Relaxed surfaces of IrMg2 (I4/mmm)

Miller indices refer to the conventional cell with roughly a = 3.2 Å, c = 10.0 Å. A slab's termination, or an adsorbate's site, needn't be the most stable one. Unless it was free, the lattice is the bulk crystal's, which may come from another functional.

A (103) slab (4 Ir and 8 Mg atoms), relaxed in RPBE with the first 6 atoms held:
12
Lattice="3.2594 0 0 -1.6297 6.9434 0 0 0 21.5493" pbc="T T F"
Mg 0 2.228 9.474
Ir 1.63 0.058 9.617
Mg 1.63 4.831 9.76
Mg 1.63 6.877 11.789
Ir 0 4.707 11.932
Mg 1.63 2.536 12.075
Mg 0 4.722 6.997
Mg 0 0.532 7.327
Ir 1.63 2.741 7.556
Ir 0 2.024 13.994
Mg 1.63 4.233 14.222
Mg 1.63 0.043 14.552

A (103) slab (4 Ir and 8 Mg atoms), relaxed in RPBE with the first 6 atoms held:
12
Lattice="3.2594 0 0 -1.6297 6.9434 0 0 0 21.5493" pbc="T T F"
Mg 0 4.722 5.747
Mg 0 0.532 6.077
Ir 1.63 2.741 6.306
Mg 0 2.228 8.224
Ir 1.63 0.058 8.367
Mg 1.63 4.831 8.51
Mg 1.629 2.242 10.589
Ir 0 4.436 10.666
Mg 1.629 6.677 10.683
Ir -0.001 1.803 12.585
Mg 1.629 3.981 12.864
Mg -0.001 6.858 13.411

A (103) slab with CO added as an adsorbate (1 C, 8 Ir, 16 Mg and 1 O atoms), relaxed in RPBE with the first 12 atoms held:
26
Lattice="6.5188 0 0 -1.6297 6.9434 0 0 0 21.5493" pbc="T T F"
Mg 0 4.722 5.747
Mg 3.259 4.722 5.747
Mg 0 0.532 6.077
Mg 3.259 0.532 6.077
Ir 1.63 2.741 6.306
Ir 4.889 2.741 6.306
Mg 0 2.228 8.224
Mg 3.259 2.228 8.224
Ir 1.63 0.058 8.367
Ir 4.889 0.058 8.367
Mg 1.63 4.831 8.51
Mg 4.889 4.831 8.51
Mg 1.666 2.401 10.638
Mg 1.616 6.777 10.618
Mg 4.904 6.823 10.624
Mg 4.856 2.376 10.661
Ir -0.014 4.567 10.694
Ir 3.276 4.597 10.708
Ir 0.029 1.959 12.6
Ir 3.232 2.063 12.91
Mg 1.597 4.207 12.875
Mg 4.922 4.172 12.901
Mg 4.903 0.017 13.221
Mg -0.019 6.925 13.298
C 3.236 2.279 14.759
O 3.239 2.375 15.932

A (103) slab (8 Ir and 16 Mg atoms), relaxed in RPBE with the first 12 atoms held:
24
Lattice="6.5188 0 0 -1.6297 6.9434 0 0 0 21.5493" pbc="T T F"
Mg 0 4.722 5.747
Mg 3.259 4.722 5.747
Mg 0 0.532 6.077
Mg 3.259 0.532 6.077
Ir 1.63 2.741 6.306
Ir 4.889 2.741 6.306
Mg 0 2.228 8.224
Mg 3.259 2.228 8.224
Ir 1.63 0.058 8.367
Ir 4.889 0.058 8.367
Mg 1.63 4.831 8.51
Mg 4.889 4.831 8.51
Mg 4.892 2.299 10.518
Mg 1.62 2.213 10.654
Ir 0.037 4.447 10.666
Ir 3.218 4.443 10.682
Mg 1.644 6.702 10.685
Mg 4.87 6.673 10.687
Ir -0.163 1.827 12.589
Ir 3.411 1.843 12.585
Mg 4.904 4.107 12.837
Mg 1.617 3.904 12.92
Mg 1.632 0.094 13.413
Mg 3.232 6.755 13.423
